Relaxed surfaces of WIr2O6 (Pna21)

Miller indices refer to the conventional cell with roughly a = 9.4 Å, b = 9.2 Å, c = 4.7 Å. A slab's termination, or an adsorbate's site, needn't be the most stable one. Unless it was free, the lattice is the bulk crystal's, which may come from another functional.

A (100) slab (16 Ir, 48 O and 8 W atoms), relaxed in r2SCAN:
72
Lattice="4.6848 0 0 0 8.9696 0 0 0 33.2192" pbc="T T F"
O 0.431 7.19 7.167
O 0.651 1.296 7.425
O 0.875 4.466 7.553
Ir 0.054 8.745 8.436
Ir 0.113 2.806 8.462
W 0.323 5.923 8.49
O 3.92 4.505 9.275
O 3.845 1.297 9.428
O 3.866 7.207 9.443
O 1.572 2.803 9.817
O 1.655 5.976 9.771
O 1.415 8.936 9.851
Ir 2.526 4.396 10.683
W 2.429 1.315 10.783
Ir 2.487 7.444 10.861
O 3.36 2.831 11.617
O 3.436 5.879 11.718
O 3.382 0.017 11.846
O 1.11 4.503 12.047
O 1.029 1.466 12.158
O 1.036 7.315 12.301
Ir 0.085 3.014 13.049
W 0.141 5.755 13.12
Ir 0.155 8.909 13.172
O 3.864 1.526 14.049
O 3.987 7.279 14.005
O 3.802 4.463 14.105
O 1.641 0.022 14.525
O 1.454 2.85 14.474
O 1.538 5.777 14.507
W 2.459 1.54 15.441
Ir 2.514 7.362 15.36
Ir 2.434 4.299 15.531
O 3.372 8.952 16.24
O 3.4 5.86 16.396
O 3.43 2.784 16.522
O 1.087 7.269 16.697
O 1.058 1.375 16.824
O 1.029 4.467 16.98
Ir 0.092 8.784 17.688
W 0.117 6.024 17.778
Ir 0.172 2.878 17.86
O 3.881 1.292 18.712
O 3.983 4.507 18.694
O 3.796 7.334 18.745
O 1.46 8.948 19.114
O 1.645 2.794 19.214
O 1.522 6.01 19.17
Ir 2.498 4.424 20.048
W 2.484 1.27 20.099
Ir 2.428 7.499 20.171
O 3.378 2.83 20.918
O 3.371 5.951 21.062
O 3.453 0.018 21.172
O 1.039 4.502 21.374
O 1.094 1.394 21.501
O 1.018 7.316 21.602
Ir 0.145 2.959 22.358
W 0.087 5.8 22.436
Ir 0.184 8.881 22.536
O 3.997 1.491 23.448
O 3.758 4.451 23.368
O 3.915 7.288 23.402
O 1.523 2.722 23.776
O 1.502 5.782 23.791
O 1.577 0.02 23.944
W 2.665 1.438 24.729
Ir 2.396 4.26 24.783
Ir 2.455 7.291 24.757
O 3.217 8.951 25.667
O 2.994 5.781 25.794
O 2.773 2.706 26.053

A (120) slab (24 Ir, 72 O and 12 W atoms), relaxed in r2SCAN:
108
Lattice="4.6848 0 0 0 20.7002 0 0 0 27.742" pbc="T T F"
O 2.59 3.46 6.767
Ir 3.892 2.475 7.883
O 3.555 5.751 7.909
O 3.403 8.493 7.988
W 2.418 4.391 8.365
O 3.943 11.287 8.495
O 1.542 0.426 8.6
O 0.849 3.102 8.806
Ir 4.566 7.232 8.759
O 3.493 13.894 8.766
Ir 2.534 9.886 8.909
O 3.902 16.669 9.075
O 1.281 5.78 9.296
W 4.602 12.631 9.507
O 3.852 1.437 9.564
O 1.063 8.717 9.571
Ir 2.585 15.44 9.623
O 3.337 19.364 9.563
O 1.468 11.412 9.93
W 2.355 0.125 10.078
O 3.192 4.068 10.093
O 1.095 14.134 10.091
Ir 0.003 18.063 10.06
O 3.73 6.836 10.615
Ir 0.061 2.885 10.668
O 3.304 9.699 10.742
O 1.56 16.874 10.681
Ir 2.3 5.601 11.046
O 0.961 19.671 10.954
O 3.736 12.411 11.108
O 1.576 1.655 11.165
W 0.062 8.352 11.199
O 3.294 15.339 11.449
Ir 2.322 11.173 11.745
O 0.881 4.389 11.756
O 3.796 18.046 11.848
O 1.447 7.206 11.915
Ir 0.04 14.012 11.896
O 3.33 0.142 11.99
O 0.915 9.826 12.214
O 3.909 2.84 12.517
W 2.35 16.796 12.476
O 1.409 12.792 12.615
Ir 0.017 19.616 12.738
O 3.284 5.485 12.832
O 0.98 15.479 12.921
Ir 2.433 1.593 12.999
O 3.879 8.255 12.977
O 1.377 18.231 13.219
W 0.033 4.329 13.501
O 3.314 10.961 13.556
O 1.012 0.437 13.683
Ir 2.417 7.098 13.702
O 3.8 13.734 13.669
Ir 0.075 9.716 14.04
O 1.458 3.08 14.073
O 3.355 16.376 14.059
O 0.972 5.852 14.186
W 2.376 12.485 14.241
O 3.72 19.283 14.523
Ir 0.091 15.22 14.743
O 3.322 1.335 14.821
O 1.536 8.559 14.765
O 0.942 11.329 14.91
Ir 2.359 17.898 15.004
O 3.751 4.022 15.127
O 1.567 13.973 15.225
W 0.008 0.018 15.266
O 3.257 6.988 15.528
Ir 2.383 2.802 15.846
O 3.79 9.608 15.827
O 0.988 16.672 15.752
O 1.453 19.468 15.894
Ir 4.664 5.641 15.997
O 3.223 12.425 15.986
O 0.951 1.475 16.293
W 2.405 8.462 16.543
O 1.394 4.403 16.634
O 3.918 15.158 16.577
Ir 4.643 11.213 16.696
O 3.303 17.843 16.788
O 0.961 7.114 17
O 1.388 9.977 17.127
Ir 2.403 13.929 17.074
O 3.902 20.64 17.061
O 0.85 12.745 17.649
O 3.438 2.68 17.651
W 0.013 16.689 17.664
Ir 2.346 19.451 17.682
O 3.811 5.402 17.812
Ir 0.243 1.374 18.119
W 2.26 4.182 18.235
O 3.406 8.097 18.171
O 1.51 15.377 18.178
O 0.994 18.15 18.179
O 3.624 11.034 18.446
O 1.559 0.145 18.667
Ir 0.191 6.927 18.833
O 3.192 13.711 18.936
O 1.151 2.919 18.976
Ir 2.223 9.582 18.983
O 3.885 16.387 19.142
O 1.601 5.527 19.247
W 0.075 12.423 19.377
O 1.06 8.321 19.754
O 1.212 11.063 19.833
Ir 1.549 14.339 19.859
O 0.248 13.354 20.975

A (201) slab (32 Ir, 96 O and 16 W atoms), relaxed in r2SCAN with the first 60 atoms held:
144
Lattice="8.9696 0 0 0 13.2213 0 0 0 28.0432" pbc="T T F"
O 5.353 1.058 12
Ir 3.841 2.468 12.001
O 8.102 7.669 12
Ir 0.644 9.079 12.001
O 2.284 1.167 12.071
W 6.594 2.507 12.082
O 2.363 3.828 12.087
O 5.289 3.91 12.056
Ir 8.191 5.716 12.063
W 2.375 5.809 12.078
Ir 5.128 5.89 12.117
O 2.2 7.778 12.071
W 6.86 9.118 12.082
O 2.121 10.439 12.087
O 8.165 10.521 12.056
Ir 5.264 12.327 12.063
W 2.109 12.419 12.078
Ir 8.326 12.5 12.117
O 8.156 1.295 12.163
Ir 0.779 2.522 12.175
O 8.12 3.718 12.152
O 5.298 7.905 12.163
Ir 3.706 9.132 12.175
O 5.335 10.328 12.152
O 0.813 5.722 13.29
O 3.671 12.333 13.29
O 6.685 5.814 13.418
O 6.769 12.425 13.418
O 3.617 5.884 13.527
O 0.868 12.495 13.527
O 3.681 2.52 13.981
O 0.804 9.131 13.981
O 6.606 2.49 14.063
O 6.848 9.1 14.063
O 0.85 2.424 14.172
O 3.635 9.035 14.172
O 8.102 4.349 15.305
Ir 0.644 5.759 15.306
O 5.353 10.959 15.305
Ir 3.841 12.37 15.306
O 2.363 0.508 15.392
O 5.289 0.59 15.362
Ir 8.191 2.396 15.369
W 2.375 2.489 15.384
Ir 5.128 2.569 15.423
O 2.2 4.458 15.376
W 6.86 5.798 15.387
O 2.121 7.119 15.392
O 8.165 7.201 15.362
Ir 5.264 9.007 15.369
W 2.109 9.099 15.384
Ir 8.326 9.18 15.423
O 2.284 11.068 15.376
W 6.594 12.408 15.387
O 8.12 0.398 15.457
O 5.298 4.585 15.469
Ir 3.706 5.812 15.48
O 5.335 7.008 15.457
O 8.156 11.196 15.469
Ir 0.779 12.423 15.48
O 0.7 2.61 7.549
O 3.785 9.221 7.549
O 3.679 2.418 7.618
O 0.806 9.028 7.618
O 8.008 0.64 8.528
O 5.405 4.391 8.526
O 5.447 7.251 8.528
O 8.049 11.002 8.526
O 2.127 0.478 8.604
Ir 8.002 2.607 8.628
O 2.347 4.549 8.616
O 2.358 7.089 8.604
Ir 5.453 9.218 8.628
O 2.138 11.16 8.616
Ir 5.356 2.422 8.708
W 2.161 2.523 8.672
O 8.075 4.614 8.743
Ir 3.927 5.82 8.664
Ir 8.099 9.033 8.708
W 2.324 9.133 8.672
O 5.38 11.224 8.743
Ir 0.558 12.43 8.664
O 5.363 0.409 8.778
Ir 0.8 5.822 8.83
O 8.091 7.02 8.778
Ir 3.685 12.432 8.83
W 6.58 5.813 8.965
W 6.874 12.423 8.965
O 3.721 2.442 10.011
O 0.764 9.053 10.011
O 6.719 2.527 10.155
O 1.057 2.565 10.186
O 6.735 9.137 10.155
O 3.428 9.176 10.186
O 3.662 5.887 10.678
O 0.822 12.497 10.678
O 0.828 5.73 10.814
O 6.617 5.797 10.797
O 3.657 12.341 10.814
O 6.837 12.408 10.797
O 0.802 2.402 16.606
O 3.683 9.013 16.606
O 6.673 2.485 16.653
O 6.781 9.096 16.653
O 3.616 2.581 16.853
O 0.869 9.191 16.853
O 6.806 5.78 17.315
O 6.649 12.39 17.315
O 3.645 5.701 17.428
O 0.858 5.828 17.353
O 0.839 12.312 17.428
O 3.626 12.438 17.353
O 8.156 1.026 18.413
O 5.298 7.637 18.413
O 8.186 3.904 18.458
O 5.268 10.514 18.458
Ir 0.643 2.451 18.576
Ir 5.257 5.678 18.62
Ir 3.842 9.062 18.576
Ir 8.198 12.288 18.62
O 5.315 1.261 18.734
Ir 3.747 2.487 18.739
O 5.345 3.698 18.71
Ir 8.254 5.876 18.675
O 8.14 7.872 18.734
Ir 0.738 9.098 18.739
O 8.109 10.308 18.71
Ir 5.2 12.487 18.675
O 2.19 1.175 18.82
W 6.942 2.472 18.823
O 2.127 3.766 18.844
O 2.295 7.786 18.82
W 6.513 9.083 18.823
O 2.358 10.377 18.844
W 2.12 5.78 18.887
W 2.365 12.391 18.887
O 3.658 5.688 19.835
O 6.729 5.786 19.825
O 0.827 12.298 19.835
O 6.726 12.397 19.825
O 0.783 5.889 20.101
O 3.702 12.499 20.101
O 7.121 2.451 20.518
O 6.333 9.061 20.518

A (110) slab (16 Ir, 48 O and 8 W atoms), relaxed in r2SCAN:
72
Lattice="4.6848 0 0 0 12.9408 0 0 0 28.0297" pbc="T T F"
O 4.214 0.821 7.707
O 3.252 3.3 7.657
Ir 2.476 5.055 8.082
O 3.499 11.255 8.349
O 0.831 4.162 8.44
O 1.747 6.9 8.419
W 4.565 2.376 8.539
Ir 2.696 12.92 8.801
O 3.644 8.709 9.126
O 1.506 1.637 9.408
O 3.596 5.812 9.379
Ir 4.658 10.346 9.502
O 1.179 12.012 9.813
W 2.412 7.614 9.934
O 3.873 2.864 10.195
Ir 0.111 4.661 10.38
O 1.367 9.087 10.435
O 3.402 0.234 10.653
O 1.09 6.359 10.888
Ir 2.42 1.948 11.183
O 3.911 10.407 11.377
O 1.486 3.741 11.502
W 0.209 12.07 11.486
O 3.384 7.608 11.657
O 1.017 0.831 12.041
O 3.916 4.985 12.152
Ir 2.45 9.365 12.161
O 1.596 11.17 12.49
Ir 0.17 6.712 12.664
O 3.429 2.332 12.952
W 2.482 4.002 13.113
O 1.016 8.457 13.232
O 4.011 12.518 13.208
O 1.652 5.693 13.586
Ir 0.194 1.302 13.8
O 3.407 9.841 13.886
O 1.065 3.1 14.144
Ir 2.537 11.639 14.23
O 3.994 7.248 14.444
O 1.669 0.423 14.822
O 3.358 4.484 14.798
W 0.139 8.939 14.917
O 1.087 10.609 15.078
Ir 2.513 6.229 15.366
O 3.939 1.771 15.54
Ir 0.108 3.575 15.869
O 1.574 7.955 15.878
O 3.36 12.11 15.989
O 1.041 5.333 16.373
W 2.551 0.871 16.544
O 3.828 9.199 16.528
O 1.568 2.534 16.652
Ir 0.077 10.992 16.847
O 3.433 6.582 17.141
O 1.06 12.707 17.377
O 3.71 3.854 17.595
Ir 2.454 8.28 17.65
O 1.531 10.077 17.835
W 0.07 5.327 18.095
O 3.521 0.929 18.217
Ir 2.316 2.595 18.528
O 3.848 11.304 18.622
O 1.254 7.129 18.65
O 1.301 4.232 18.903
Ir 0.354 0.021 19.229
W 2.223 10.564 19.49
O 4.089 6.041 19.611
O 3.173 8.779 19.59
O 1.156 1.686 19.681
Ir 0.133 7.886 19.948
O 1.872 12.12 20.323
O 0.91 9.641 20.373
